Relaxed structures from a DFT study of Ni on Si's site at the Frank partial of interstitial type in Si (Fd-3m)

They can include metastable forms and reference structures, such as a clean host or a free molecule. Learned potentials proposed many of the starting structures, and made any amorphous part.

The defect in the dipole's cell (NiSi623, net moment 2 μB), relaxed in r2SCAN:
624
Lattice="20.0514 -20.3168 -0.0005 20.2121 20.3168 -0.0013 0 0 15.3992" pbc="T T T"
Si 25.358 -12.389 0.018
Si 18.649 -9.76 0.021
Si 14.114 -9.17 0.003
Si 20.897 -9.012 0.044
Si 14.133 -6.778 0.047
Si 25.558 6.786 0.04
Si 18.796 9.02 0.039
Si 25.575 9.179 0.002
Si 21.044 9.771 0.017
Si 14.337 12.404 0.02
Si 25.373 -10.047 0.061
Si 27.658 -9.517 0.105
Si 27.654 -7.135 0.122
Si 20.921 -6.662 0.086
Si 29.918 -6.552 0.133
Si 23.2 -5.972 0.105
Si 16.367 -5.907 0.082
Si 23.243 -3.597 0.144
Si 16.382 -3.528 0.128
Si 11.801 -2.818 0.125
Si 18.66 -2.745 0.136
Si 21.033 2.746 0.13
Si 27.893 2.824 0.118
Si 23.311 3.529 0.118
Si 16.451 3.599 0.144
Si 23.324 5.91 0.066
Si 16.493 5.977 0.102
Si 9.778 6.562 0.132
Si 18.772 6.668 0.08
Si 12.042 7.143 0.121
Si 12.041 9.527 0.105
Si 14.324 10.059 0.059
Si 29.936 -4.154 0.176
Si 25.529 -2.886 0.17
Si 18.709 -0.373 0.197
Si 20.984 0.374 0.196
Si 14.166 2.886 0.174
Si 9.757 4.164 0.177
Si 25.518 -0.464 0.281
Si 14.177 0.46 0.289
Si 11.914 -0.301 0.429
Si 27.778 0.306 0.424
Si 8.3 -1.34 1.472
Si 31.39 1.352 1.469
Si 6.013 -1.135 1.595
Si 33.677 1.149 1.592
Si 19.749 -19.138 1.743
Si 35.848 -1.94 1.734
Si 33.737 -1.112 1.651
Si 5.954 1.127 1.652
Si 3.845 1.958 1.733
Si 37.813 1.983 1.724
Si 22.089 18.353 1.728
Si 19.943 19.166 1.744
Si 17.56 -15.993 1.827
Si 19.756 -15.203 1.839
Si 6.384 -4.767 1.84
Si 8.503 -3.635 1.841
Si 31.187 3.648 1.835
Si 33.304 4.781 1.834
Si 22.131 16.011 1.833
Si 24.118 -16.059 1.863
Si 13.076 -13.21 1.862
Si 26.444 -13.25 1.941
Si 19.756 -12.875 1.875
Si 15.259 -12.236 1.879
Si 21.989 -12.143 1.914
Si 15.27 -9.88 1.926
Si 10.802 -9.578 1.889
Si 10.855 -7.199 1.891
Si 33.331 -4.727 1.896
Si 35.626 -4.24 1.866
Si 6.363 4.742 1.894
Si 28.833 7.209 1.883
Si 22.191 9.03 1.946
Si 28.88 9.588 1.889
Si 24.419 9.888 1.924
Si 17.705 12.157 1.918
Si 24.428 12.247 1.886
Si 19.938 12.888 1.895
Si 26.611 13.223 1.866
Si 13.252 13.263 1.945
Si 19.936 15.22 1.85
Si 28.743 -10.438 2.032
Si 22.007 -9.809 1.969
Si 24.284 -9.183 1.989
Si 17.498 -9.028 1.955
Si 31.001 -7.488 2.042
Si 24.306 -6.82 2.027
Si 17.52 -6.671 2.004
Si 12.979 -6.04 1.977
Si 19.781 -5.891 2.018
Si 12.968 -3.604 2.042
Si 26.724 3.606 2.033
Si 19.913 5.89 2.008
Si 26.713 6.044 1.969
Si 13.108 6.206 2.049
Si 22.174 6.667 1.988
Si 15.388 6.826 2.023
Si 8.696 7.499 2.041
Si 15.41 9.191 1.986
Si 17.684 9.821 1.961
Si 10.957 10.448 2.032
Si 26.586 -6.2 2.05
Si 26.623 -3.793 2.085
Si 19.812 -3.527 2.057
Si 28.901 -3.147 2.136
Si 15.234 -2.763 2.069
Si 22.099 -2.793 2.073
Si 22.123 -0.416 2.128
Si 17.57 0.412 2.131
Si 24.465 2.746 2.05
Si 17.593 2.791 2.072
Si 10.792 3.155 2.137
Si 19.88 3.525 2.052
Si 13.071 3.797 2.086
Si 15.307 -0.36 2.189
Si 24.388 0.349 2.178
Si 28.814 -0.708 2.424
Si 10.879 0.716 2.427
Si 8.826 -0.07 3.335
Si 30.865 0.082 3.331
Si 5.035 -1.924 3.542
Si 34.653 1.94 3.539
Si 32.539 -1.581 3.572
Si 2.881 -1.153 3.643
Si 36.809 1.178 3.641
Si 7.155 1.597 3.572
Si 20.759 -18.33 3.674
Si 36.846 -1.136 3.659
Si 2.844 1.162 3.659
Si 34.507 4.23 3.75
Si 18.931 18.361 3.674
Si 20.83 -15.985 3.767
Si 23.05 -15.259 3.79
Si 16.462 -15.227 3.756
Si 16.426 -12.907 3.8
Si 23.082 -12.947 3.834
Si 18.643 -12.107 3.799
Si 11.945 -10.239 3.816
Si 14.105 -9.175 3.849
Si 9.705 -6.543 3.804
Si 5.181 -4.214 3.755
Si 9.726 -4.153 3.789
Si 32.248 -3.868 3.818
Si 7.446 3.882 3.817
Si 29.963 4.162 3.784
Si 29.98 6.553 3.798
Si 32.112 7.715 3.788
Si 27.736 10.247 3.815
Si 21.049 12.113 3.824
Si 27.782 12.612 3.795
Si 23.261 12.922 3.807
Si 16.615 12.963 3.84
Si 23.225 15.244 3.764
Si 16.645 15.277 3.795
Si 18.861 16.018 3.771
Si 25.361 -12.39 3.867
Si 25.377 -10.048 3.909
Si 18.642 -9.773 3.885
Si 20.892 -9.021 3.903
Si 14.134 -6.787 3.902
Si 20.919 -6.671 3.939
Si 23.324 5.909 3.917
Si 18.772 6.668 3.93
Si 25.557 6.785 3.891
Si 18.796 9.02 3.889
Si 25.575 9.179 3.852
Si 21.044 9.772 3.867
Si 14.322 10.058 3.909
Si 14.336 12.403 3.87
Si 27.661 -9.518 3.953
Si 27.654 -7.135 3.972
Si 29.918 -6.552 3.982
Si 16.383 -5.957 3.955
Si 23.197 -5.977 3.956
Si 29.936 -4.154 4.026
Si 16.391 -3.559 3.993
Si 23.241 -3.601 3.995
Si 25.527 -2.888 4.02
Si 11.799 -2.818 3.974
Si 18.661 -2.757 3.99
Si 18.708 -0.38 4.049
Si 20.982 0.369 4.046
Si 21.032 2.743 3.981
Si 27.892 2.823 3.968
Si 14.165 2.889 4.02
Si 23.31 3.527 3.969
Si 16.45 3.6 3.993
Si 9.758 4.165 4.027
Si 16.493 5.977 3.951
Si 9.778 6.562 3.982
Si 12.042 7.144 3.97
Si 12.039 9.527 3.953
Si 25.517 -0.466 4.13
Si 14.175 0.465 4.135
Si 11.914 -0.3 4.278
Si 27.777 0.305 4.274
Si 8.3 -1.34 5.322
Si 31.39 1.351 5.319
Si 6.013 -1.134 5.445
Si 33.679 1.155 5.446
Si 33.738 -1.108 5.503
Si 5.955 1.128 5.502
Si 19.749 -19.136 5.594
Si 35.847 -1.939 5.585
Si 3.846 1.961 5.584
Si 37.814 1.992 5.576
Si 22.088 18.355 5.578
Si 19.943 19.168 5.594
Si 24.119 -16.056 5.714
Si 17.562 -15.98 5.678
Si 19.751 -15.179 5.697
Si 13.066 -13.216 5.71
Si 19.749 -12.836 5.736
Si 15.243 -12.241 5.725
Si 10.803 -9.578 5.741
Si 10.853 -7.199 5.739
Si 6.384 -4.766 5.69
Si 33.331 -4.727 5.745
Si 35.626 -4.24 5.716
Si 8.503 -3.635 5.69
Si 31.185 3.646 5.687
Si 6.364 4.742 5.745
Si 33.301 4.778 5.684
Si 28.834 7.209 5.734
Si 28.881 9.589 5.74
Si 24.428 12.247 5.736
Si 19.938 12.887 5.746
Si 26.611 13.224 5.716
Si 19.936 15.219 5.701
Si 22.13 16.012 5.683
Si 26.444 -13.249 5.792
Si 21.994 -12.139 5.759
Si 15.257 -9.89 5.774
Si 22.012 -9.808 5.826
Si 24.292 -9.185 5.836
Si 12.976 -6.039 5.826
Si 26.714 6.044 5.819
Si 22.174 6.668 5.838
Si 22.191 9.031 5.796
Si 15.409 9.191 5.836
Si 17.684 9.82 5.811
Si 24.419 9.889 5.774
Si 17.705 12.157 5.768
Si 13.252 13.263 5.794
Si 28.742 -10.438 5.882
Si 17.517 -9.159 5.876
Si 31.001 -7.488 5.892
Si 24.305 -6.824 5.877
Si 17.543 -6.749 5.896
Si 26.586 -6.202 5.901
Si 19.78 -5.914 5.876
Si 26.622 -3.794 5.935
Si 12.966 -3.603 5.889
Si 19.809 -3.544 5.91
Si 15.229 -2.751 5.909
Si 22.095 -2.801 5.924
Si 24.464 2.743 5.9
Si 17.593 2.792 5.921
Si 19.88 3.525 5.901
Si 26.724 3.605 5.883
Si 13.071 3.798 5.935
Si 19.913 5.89 5.858
Si 13.108 6.206 5.899
Si 15.387 6.826 5.873
Si 8.696 7.499 5.891
Si 10.957 10.448 5.882
Si 28.9 -3.147 5.986
Si 15.305 -0.352 6.032
Si 22.121 -0.422 5.978
Si 24.386 0.346 6.028
Si 17.569 0.414 5.979
Si 10.792 3.155 5.987
Si 28.813 -0.708 6.273
Si 10.879 0.716 6.277
Si 8.827 -0.069 7.184
Si 30.864 0.082 7.182
Si 5.034 -1.922 7.392
Si 32.537 -1.583 7.421
Si 7.155 1.598 7.422
Si 34.659 1.956 7.389
Si 20.759 -18.324 7.522
Si 2.88 -1.15 7.493
Si 36.846 -1.134 7.508
Si 2.843 1.165 7.508
Si 36.81 1.182 7.491
Si 18.931 18.362 7.523
Si 20.829 -15.977 7.613
Si 23.05 -15.253 7.641
Si 16.477 -15.192 7.605
Si 16.447 -12.852 7.641
Si 18.627 -11.907 7.598
Si 5.18 -4.213 7.605
Si 9.726 -4.153 7.639
Si 29.962 4.163 7.634
Si 34.518 4.251 7.598
Si 29.982 6.554 7.65
Si 32.116 7.718 7.642
Si 27.781 12.613 7.645
Si 23.225 15.245 7.614
Si 16.645 15.277 7.644
Si 18.86 16.018 7.621
Si 23.079 -12.94 7.685
Si 25.36 -12.389 7.718
Si 11.949 -10.235 7.667
Ni 18.664 -9.672 7.744
Si 14.111 -9.173 7.706
Si 14.132 -6.783 7.746
Si 9.705 -6.543 7.654
Si 32.248 -3.869 7.667
Si 7.446 3.883 7.667
Si 25.558 6.786 7.741
Si 18.796 9.02 7.739
Si 25.576 9.179 7.702
Si 21.044 9.772 7.717
Si 27.736 10.248 7.666
Si 21.049 12.113 7.674
Si 14.336 12.403 7.72
Si 23.261 12.922 7.657
Si 16.615 12.963 7.69
Si 25.377 -10.046 7.76
Si 27.662 -9.518 7.804
Si 20.858 -9.082 7.756
Si 27.654 -7.135 7.821
Si 20.905 -6.71 7.794
Si 29.919 -6.552 7.832
Si 23.19 -5.995 7.807
Si 16.372 -5.922 7.782
Si 23.234 -3.611 7.845
Si 16.383 -3.538 7.825
Si 11.799 -2.817 7.823
Si 18.659 -2.752 7.835
Si 21.033 2.745 7.83
Si 27.891 2.822 7.818
Si 23.31 3.528 7.818
Si 16.45 3.6 7.842
Si 23.324 5.91 7.766
Si 16.493 5.978 7.801
Si 9.778 6.562 7.832
Si 18.772 6.668 7.779
Si 12.042 7.144 7.82
Si 12.039 9.527 7.804
Si 14.323 10.058 7.759
Si 29.936 -4.154 7.876
Si 25.523 -2.895 7.87
Si 18.709 -0.377 7.896
Si 20.982 0.371 7.895
Si 14.165 2.889 7.87
Si 9.758 4.165 7.877
Si 25.514 -0.47 7.98
Si 14.175 0.466 7.983
Si 11.914 -0.299 8.127
Si 27.775 0.302 8.123
Si 8.3 -1.339 9.172
Si 31.391 1.354 9.167
Si 6.013 -1.134 9.295
Si 33.739 -1.106 9.348
Si 33.679 1.157 9.289
Si 19.747 -19.134 9.44
Si 35.847 -1.939 9.432
Si 5.955 1.128 9.352
Si 3.847 1.962 9.433
Si 37.816 2.001 9.422
Si 22.088 18.356 9.427
Si 19.942 19.169 9.443
Si 17.561 -15.969 9.522
Si 19.739 -15.134 9.514
Si 19.73 -12.771 9.539
Si 6.384 -4.765 9.54
Si 8.503 -3.635 9.54
Si 31.189 3.65 9.534
Si 33.307 4.787 9.533
Si 22.13 16.013 9.532
Si 24.118 -16.055 9.563
Si 13.081 -13.204 9.561
Si 26.444 -13.248 9.643
Si 15.262 -12.218 9.576
Si 21.99 -12.128 9.612
Si 15.278 -9.865 9.627
Si 10.804 -9.577 9.591
Si 17.518 -9.043 9.595
Si 10.854 -7.198 9.589
Si 33.331 -4.727 9.595
Si 35.626 -4.24 9.565
Si 6.364 4.743 9.595
Si 28.835 7.21 9.585
Si 22.191 9.031 9.645
Si 28.882 9.589 9.59
Si 24.419 9.889 9.623
Si 17.705 12.157 9.618
Si 24.428 12.247 9.586
Si 19.938 12.887 9.595
Si 26.611 13.225 9.566
Si 13.253 13.263 9.644
Si 19.936 15.22 9.55
Si 28.743 -10.437 9.733
Si 22.027 -9.797 9.665
Si 24.304 -9.179 9.694
Si 31.001 -7.488 9.742
Si 24.31 -6.819 9.727
Si 17.518 -6.679 9.701
Si 12.976 -6.037 9.673
Si 19.776 -5.897 9.712
Si 12.966 -3.601 9.738
Si 24.465 2.745 9.749
Si 26.724 3.606 9.734
Si 19.913 5.891 9.707
Si 26.714 6.045 9.669
Si 13.108 6.206 9.749
Si 22.174 6.668 9.687
Si 15.387 6.826 9.723
Si 8.696 7.499 9.742
Si 15.409 9.191 9.686
Si 17.684 9.82 9.661
Si 10.957 10.448 9.733
Si 26.59 -6.199 9.75
Si 26.624 -3.792 9.785
Si 19.811 -3.531 9.755
Si 28.902 -3.146 9.835
Si 22.097 -2.795 9.771
Si 15.229 -2.748 9.755
Si 22.123 -0.417 9.826
Si 17.569 0.415 9.828
Si 17.593 2.793 9.77
Si 10.792 3.155 9.837
Si 19.881 3.526 9.75
Si 13.071 3.798 9.785
Si 15.304 -0.35 9.881
Si 24.388 0.348 9.878
Si 28.815 -0.707 10.123
Si 10.879 0.716 10.127
Si 8.827 -0.069 11.034
Si 30.865 0.084 11.03
Si 5.032 -1.92 11.241
Si 34.654 1.945 11.238
Si 32.539 -1.58 11.268
Si 2.877 -1.146 11.342
Si 36.811 1.183 11.335
Si 7.155 1.597 11.272
Si 20.755 -18.31 11.361
Si 20.819 -15.957 11.442
Si 36.846 -1.132 11.354
Si 2.838 1.17 11.356
Si 34.51 4.235 11.448
Si 18.931 18.362 11.372
Si 23.046 -15.253 11.488
Si 16.465 -15.217 11.458
Si 16.429 -12.896 11.496
Si 23.077 -12.942 11.534
Si 18.638 -12.076 11.507
Si 11.95 -10.234 11.517
Si 9.705 -6.543 11.504
Si 5.18 -4.211 11.454
Si 9.726 -4.152 11.489
Si 32.249 -3.867 11.515
Si 7.446 3.883 11.517
Si 29.965 4.165 11.483
Si 29.985 6.555 11.498
Si 32.12 7.719 11.49
Si 27.736 10.248 11.515
Si 21.049 12.113 11.524
Si 27.782 12.613 11.495
Si 23.261 12.922 11.506
Si 16.615 12.962 11.539
Si 23.225 15.245 11.463
Si 16.645 15.277 11.493
Si 18.86 16.018 11.47
Si 25.359 -12.388 11.567
Si 25.383 -10.046 11.615
Si 18.64 -9.74 11.554
Si 14.11 -9.166 11.554
Si 20.895 -9.01 11.587
Si 14.132 -6.776 11.597
Si 20.922 -6.661 11.635
Si 16.366 -5.907 11.628
Si 23.324 5.91 11.616
Si 18.772 6.668 11.629
Si 25.558 6.786 11.59
Si 18.796 9.02 11.589
Si 25.576 9.179 11.552
Si 21.044 9.772 11.567
Si 14.323 10.058 11.609
Si 14.336 12.403 11.57
Si 27.665 -9.517 11.657
Si 27.656 -7.134 11.672
Si 29.92 -6.551 11.682
Si 23.2 -5.972 11.655
Si 29.937 -4.153 11.726
Si 23.243 -3.596 11.694
Si 16.381 -3.526 11.676
Si 25.529 -2.885 11.719
Si 11.799 -2.817 11.673
Si 18.659 -2.746 11.683
Si 18.709 -0.373 11.745
Si 20.983 0.373 11.744
Si 21.033 2.746 11.679
Si 27.894 2.825 11.667
Si 14.165 2.889 11.72
Si 23.311 3.529 11.668
Si 16.451 3.6 11.692
Si 9.758 4.164 11.727
Si 16.494 5.978 11.651
Si 9.778 6.562 11.682
Si 12.042 7.143 11.671
Si 12.039 9.526 11.654
Si 25.519 -0.464 11.83
Si 14.175 0.466 11.833
Si 11.914 -0.299 11.977
Si 27.778 0.307 11.973
Si 8.3 -1.339 13.021
Si 31.39 1.353 13.018
Si 6.013 -1.134 13.144
Si 33.678 1.151 13.141
Si 33.737 -1.111 13.2
Si 5.953 1.127 13.201
Si 19.75 -19.13 13.284
Si 35.848 -1.938 13.28
Si 3.844 1.96 13.282
Si 37.813 1.988 13.274
Si 22.088 18.355 13.276
Si 19.944 19.172 13.289
Si 24.115 -16.057 13.411
Si 17.56 -15.988 13.375
Si 19.753 -15.191 13.389
Si 13.079 -13.207 13.411
Si 19.751 -12.861 13.426
Si 15.262 -12.23 13.428
Si 10.803 -9.577 13.442
Si 10.853 -7.198 13.439
Si 6.384 -4.766 13.388
Si 33.331 -4.726 13.444
Si 35.627 -4.239 13.414
Si 8.504 -3.635 13.39
Si 31.188 3.649 13.385
Si 6.361 4.742 13.443
Si 33.306 4.784 13.383
Si 28.836 7.21 13.433
Si 28.882 9.589 13.439
Si 24.429 12.247 13.435
Si 19.938 12.887 13.445
Si 26.612 13.224 13.415
Si 19.936 15.219 13.4
Si 22.13 16.013 13.381
Si 26.443 -13.249 13.491
Si 21.987 -12.139 13.462
Si 15.271 -9.874 13.473
Si 22.009 -9.805 13.511
Si 24.286 -9.181 13.538
Si 17.499 -9.016 13.499
Si 17.517 -6.659 13.549
Si 12.975 -6.036 13.525
Si 26.715 6.045 13.518
Si 22.174 6.668 13.537
Si 22.191 9.031 13.495
Si 15.41 9.19 13.536
Si 17.684 9.82 13.511
Si 24.419 9.889 13.473
Si 17.705 12.157 13.468
Si 13.253 13.264 13.494
Si 28.744 -10.438 13.585
Si 31.001 -7.488 13.592
Si 24.308 -6.818 13.575
Si 26.588 -6.199 13.6
Si 19.78 -5.885 13.564
Si 26.624 -3.791 13.634
Si 12.966 -3.6 13.589
Si 19.812 -3.522 13.605
Si 22.099 -2.79 13.622
Si 15.227 -2.743 13.608
Si 24.465 2.747 13.599
Si 17.594 2.793 13.62
Si 19.881 3.526 13.6
Si 26.725 3.607 13.583
Si 13.072 3.795 13.637
Si 19.913 5.891 13.557
Si 13.109 6.205 13.599
Si 15.388 6.826 13.573
Si 8.695 7.499 13.591
Si 10.958 10.448 13.583
Si 28.902 -3.146 13.686
Si 22.124 -0.413 13.677
Si 15.304 -0.347 13.733
Si 17.57 0.416 13.678
Si 24.389 0.351 13.728
Si 10.792 3.154 13.687
Si 28.814 -0.707 13.973
Si 10.879 0.715 13.977
Si 8.826 -0.07 14.884
Si 30.865 0.082 14.88
Si 5.036 -1.925 15.091
Si 32.537 -1.583 15.12
Si 7.154 1.597 15.121
Si 34.654 1.942 15.088
Si 20.76 -18.337 15.218
Si 2.882 -1.155 15.192
Si 36.845 -1.138 15.206
Si 2.845 1.158 15.207
Si 36.809 1.175 15.188
Si 18.933 18.365 15.22
Si 20.832 -15.996 15.308
Si 23.048 -15.258 15.34
Si 16.465 -15.226 15.308
Si 16.428 -12.905 15.349
Si 5.181 -4.214 15.304
Si 9.727 -4.153 15.339
Si 29.963 4.164 15.333
Si 34.509 4.231 15.299
Si 29.983 6.555 15.348
Si 32.118 7.717 15.34
Si 27.782 12.613 15.345
Si 23.225 15.244 15.313
Si 16.645 15.279 15.343
Si 18.862 16.021 15.319
Si 23.078 -12.945 15.384
Si 18.641 -12.097 15.359
Si 11.951 -10.236 15.366
Si 9.706 -6.543 15.355
Si 32.248 -3.869 15.366
Si 7.444 3.882 15.365
Si 27.735 10.248 15.365
Si 21.049 12.113 15.374
Si 23.261 12.922 15.356
Si 16.616 12.964 15.389
